Relaxed structures: In0.3125Ga0.6875As0.75Sb0.25/In0.25Al0.75As0.5Sb0.5 on InP(001)

Each layer is strained to the substrate's lattice, and an alloy is one quasirandom cell.

A superlattice of the two layers (Al18As28Ga15In15Sb20), relaxed in r2SCAN:
96
Lattice="8.3226 0 0 0 8.3226 0 0 0 36.1099" pbc="T T T"
Ga 4.103 4.244 0.689
Ga 4.156 8.251 0.672
Ga 0.059 4.216 0.75
In 8.294 8.271 0.847
As 2.105 4.175 2.121
As 2.227 8.308 2.141
Sb 6.214 4.249 2.242
As 6.062 8.232 2.216
In 2.151 2.058 3.708
In 2.206 6.255 3.698
In 6.175 1.963 3.812
Ga 6.079 6.362 3.768
As 0.027 1.889 5.246
Sb 8.235 6.389 5.203
As 4.136 2.054 5.419
As 4.221 6.291 5.355
In 8.308 4.059 6.636
Ga 4.181 4.183 6.649
Ga 4.161 0.004 6.824
Ga 0.004 0.058 6.872
As 2.089 0.011 8.219
As 6.237 0.025 8.24
Sb 2.173 4.17 8.269
Sb 6.153 4.153 8.297
Ga 2.121 1.973 9.697
Ga 6.21 1.984 9.723
Ga 2.104 6.366 9.682
Ga 6.222 6.35 9.699
As 0.006 2.107 11.017
As 0.016 6.221 10.998
As 4.163 1.999 11.098
As 4.148 6.321 11.088
Ga 4.092 4.149 12.331
Ga 0.07 4.174 12.37
Ga 4.172 0.008 12.548
In 8.292 8.311 12.569
As 2.107 4.127 13.761
As 2.185 0.038 13.935
Sb 6.213 4.227 13.851
As 6.119 8.263 14.04
In 2.211 6.204 15.343
In 2.114 2.119 15.486
Ga 6.104 6.286 15.452
In 6.221 2.055 15.562
Sb 8.261 6.18 16.888
As 4.22 6.238 17.02
As 0.023 2.131 17.069
As 4.151 2.071 17.142
Al 4.174 4.177 18.399
Al 4.21 8.29 18.439
Al 0.009 4.109 18.468
In 8.287 0.013 18.597
Sb 2.117 4.183 20.045
Sb 6.226 4.232 19.999
As 6.095 8.211 19.987
Sb 2.224 8.314 20.16
In 6.194 1.958 21.547
Al 6.13 6.347 21.555
Al 2.117 2.119 21.673
Al 2.2 6.217 21.71
As 4.215 6.272 23.107
Sb 8.281 6.276 23.09
Sb 0.034 2.039 23.26
Sb 4.119 2.066 23.331
Al 4.273 4.343 24.613
Al 8.195 4.216 24.708
Al 4.164 8.149 24.71
Al 0.014 8.249 24.815
Sb 2.111 4.282 26.107
As 6.195 4.31 26.114
As 2.12 8.149 26.113
As 6.217 8.181 26.101
In 6.15 2.08 27.507
In 2.204 1.961 27.609
Al 6.223 6.251 27.625
Al 2.103 6.331 27.727
As 8.303 6.22 28.981
As 4.187 6.287 29.072
Sb 8.302 2.129 29.211
As 4.218 2.028 29.256
Al 4.151 4.198 30.425
Al 0.026 4.365 30.557
Al 4.254 8.27 30.587
In 8.208 8.156 30.738
Sb 6.197 4.327 32.031
Sb 2.138 4.237 32.119
As 6.073 8.163 32.215
Sb 2.2 8.288 32.229
In 6.231 2.052 33.575
Al 2.09 2.126 33.687
Al 2.24 6.233 33.832
Al 6.062 6.283 33.776
Sb 8.305 6.189 35.172
Sb 0.047 2.139 35.301
Sb 4.113 2.097 35.323
As 4.16 6.24 35.344
